Relaxed surfaces of AsVRu (F-43m)

Miller indices refer to the conventional cell with roughly a = 5.8 Å. A slab's termination, or an adsorbate's site, needn't be the most stable one. Unless it was free, the lattice is the bulk crystal's, which may come from another functional.

A (311) slab (9 As, 9 Ru and 9 V atoms), relaxed in r2SCAN with the first 12 atoms held:
27
Lattice="4.0657 0 0 -2.0329 6.7422 0 0 0 29.7292" pbc="T T F"
As 0 3.678 11.614
Ru 0 1.226 12.047
V 2.033 5.516 12.481
As 2.033 0.613 13.348
Ru 0 4.903 13.781
V 0 2.452 14.214
As 2.033 4.29 15.081
Ru 2.033 1.839 15.515
V 0 6.129 15.948
As 0 1.226 16.815
Ru 2.033 5.516 17.248
V 2.033 3.065 17.682
As 2.033 3.477 7.852
Ru 2.033 1.024 8.683
V 0 4.93 8.945
V 0 2.622 9.204
As 2.033 6.723 9.772
Ru 2.033 4.282 10.317
V 2.033 1.796 10.789
As 0 4.908 18.535
Ru 0 2.452 18.969
V 2.033 6.728 19.461
As 2.033 1.741 20.213
Ru 0 6.044 20.7
V 0 3.632 21.142
As 2.033 5.353 21.929
Ru 2.033 2.954 22.259

A (110) slab (8 As, 8 Ru and 8 V atoms), relaxed in r2SCAN:
24
Lattice="4.0657 0 0 0 5.7498 0 0 0 28.79" pbc="T T F"
As 0 5.598 7.138
Ru 2.033 1.445 7.392
V 0 2.918 7.403
V 2.033 0.062 9.247
As 2.033 2.892 9.333
Ru 0 4.288 9.31
As 0 0.007 11.339
Ru 2.033 1.447 11.35
V 0 2.883 11.357
V 2.033 0.007 13.376
As 2.033 2.882 13.381
Ru 0 4.319 13.376
As 0 0.007 15.409
Ru 2.033 1.444 15.413
V 0 2.882 15.414
V 2.033 0.008 17.433
Ru 0 4.322 17.44
As 2.033 2.882 17.451
As 0 0.017 19.457
Ru 2.033 1.413 19.48
V 0 2.937 19.543
V 2.033 0.043 21.387
Ru 0 4.319 21.398
As 2.033 2.723 21.652

A (331) slab (20 As, 20 Ru and 20 V atoms), relaxed in r2SCAN with the first 22 atoms held:
60
Lattice="8.1314 0 0 2.0329 8.861 0 0 0 27.7509" pbc="T T F"
Ru 2.033 2.332 11.567
Ru 6.099 2.332 11.567
As 4.066 0.933 11.897
As 8.131 0.933 11.897
V 2.033 6.996 12.556
V 6.099 6.996 12.556
Ru 4.066 5.596 12.886
Ru 8.131 5.596 12.886
As 2.033 4.197 13.216
As 6.099 4.197 13.216
V 2.033 1.399 13.875
V 6.099 1.399 13.875
Ru 0 0 14.205
Ru 4.066 0 14.205
As 4.066 7.462 14.535
As 8.131 7.462 14.535
V 4.066 4.664 15.195
V 8.131 4.664 15.195
Ru 2.033 3.265 15.524
Ru 6.099 3.265 15.524
As 4.066 1.865 15.854
As 8.131 1.865 15.854
As 2.038 8.225 7.722
As 6.077 8.714 7.828
Ru 1.791 1.035 7.918
Ru 6.324 1.014 7.911
V 2.041 5.97 8.746
V 6.084 6.114 8.666
Ru 4.092 4.642 9.046
Ru 8.108 4.692 9
As 1.986 3.221 9.108
As 6.147 3.194 9.111
V 4.066 1.827 9.425
V 1.903 0.363 9.911
V 6.223 0.355 9.913
Ru 6.101 7.899 10.234
Ru 2.032 7.779 10.325
As 4.11 6.502 10.588
As 8.087 6.493 10.595
V 8.132 3.713 11.174
V 4.067 3.777 11.248
V 6.098 7.996 16.46
V 2.032 7.962 16.558
Ru 4.09 6.557 16.857
Ru 8.106 6.564 16.866
As 6.098 5.125 17.065
As 2.031 5.18 17.097
V 2.039 2.327 17.862
V 6.09 2.347 17.906
Ru 4.069 0.962 18.186
Ru 8.126 0.99 18.169
As 4.001 8.403 18.623
As 8.193 8.404 18.648
V 6.098 7.116 18.778
V 4.011 5.685 19.114
V 8.177 5.709 19.12
Ru 2.036 4.243 19.312
Ru 6.08 4.401 19.34
As 4.092 2.984 19.656
As 8.094 3.025 19.658

A (111) slab (5 As, 5 Ru and 5 V atoms), relaxed in r2SCAN with the first 5 atoms held:
15
Lattice="4.0657 0 0 -2.0329 3.521 0 0 0 29.4983" pbc="T T F"
As 0 2.347 12.259
V 0 0 13.919
Ru 0 2.347 14.749
As 2.033 1.174 15.579
V 0 2.347 17.239
V 0 2.347 7.449
Ru 2.033 1.174 8.152
As 0 0 8.891
V 2.033 1.174 10.624
Ru 0 0 11.425
Ru 2.033 1.174 18.06
As 0 0 18.885
V 2.033 1.174 20.564
Ru 0 0 21.332
As 0 2.347 21.99

A (211) slab (10 As, 10 Ru and 10 V atoms), relaxed in r2SCAN with the first 9 atoms held:
30
Lattice="4.0657 0 0 0 9.9589 0 0 0 26.2967" pbc="T T F"
Ru 0 0.83 11.975
As 0 3.32 11.975
V 0 8.299 11.975
As 2.033 0 13.148
V 2.033 4.979 13.148
Ru 2.033 7.469 13.148
V 0 1.66 14.322
Ru 0 4.15 14.322
As 0 6.639 14.322
As 2.033 3.66 8.234
Ru 2.033 1.037 8.588
V 2.033 8.456 8.624
V 0 2.611 9.399
As 0 0.032 9.526
V 0 5.006 9.541
Ru 0 7.592 9.655
Ru 2.033 4.089 10.772
As 2.033 6.589 10.752
V 2.033 1.601 10.862
Ru 2.033 0.831 15.472
As 2.033 3.311 15.471
V 2.033 8.275 15.53
Ru 0 7.412 16.647
As 0 9.882 16.553
V 0 4.931 16.705
As 2.033 6.499 17.675
V 2.033 1.577 17.826
Ru 2.033 4.036 17.795
Ru 0 0.692 18.793
As 0 3.11 18.866

A (210) slab (20 As, 20 Ru and 20 V atoms), relaxed in r2SCAN with the first 22 atoms held:
60
Lattice="7.042 0 0 -2.3473 10.4976 0 0 0 27.4169" pbc="T T F"
As 4.695 1.05 11.78
V 5.868 3.674 11.78
As 0 6.299 11.78
V 1.174 8.923 11.78
Ru 3.521 3.149 12.423
Ru -1.174 8.398 12.423
V 0 0 13.066
As 1.174 2.624 13.066
V 2.347 5.249 13.066
As 3.521 7.873 13.066
Ru 0 4.724 13.708
Ru 2.347 9.973 13.708
V 3.521 1.575 14.351
As 4.695 4.199 14.351
V -1.174 6.823 14.351
As 0 9.448 14.351
Ru 1.174 1.05 14.994
Ru 3.521 6.299 14.994
As 5.868 0.525 15.637
V 0 3.149 15.637
As 1.174 5.774 15.637
V 2.347 8.398 15.637
Ru 6.012 2.049 7.541
As -1.153 6.609 7.792
As 3.666 1.625 7.939
V 4.851 4.096 8.083
Ru 2.504 3.657 8.645
Ru 4.741 8.759 8.713
As 2.363 8.346 8.981
V 1.198 5.819 9.06
V 5.851 0.503 9.229
As 0.164 3.198 9.269
V 0.033 7.866 9.629
Ru 1.208 10.449 9.839
Ru -1.157 5.228 9.89
V 2.387 2.078 10.448
As 3.526 4.755 10.524
V 4.572 7.358 10.461
As -1.185 10.034 10.475
Ru 2.294 6.841 11.103
Ru 0 1.584 11.16
Ru 4.71 2.608 16.235
Ru 0.036 7.88 16.31
As 2.362 2.107 16.898
V 3.558 4.644 16.918
As 4.757 7.355 16.961
V -1.179 9.98 16.996
Ru 1.16 4.201 17.544
Ru 3.488 9.42 17.573
V 2.246 6.85 17.762
As 5.842 3.769 18.143
V 4.693 1.037 18.217
V 0.024 6.343 18.398
As 1.101 8.965 18.363
Ru 4.435 5.639 18.696
Ru 2.28 0.637 18.798
V 1.046 2.668 19.343
As 6.973 0.175 19.441
As 2.089 5.179 19.674
Ru 5.671 2.169 19.875
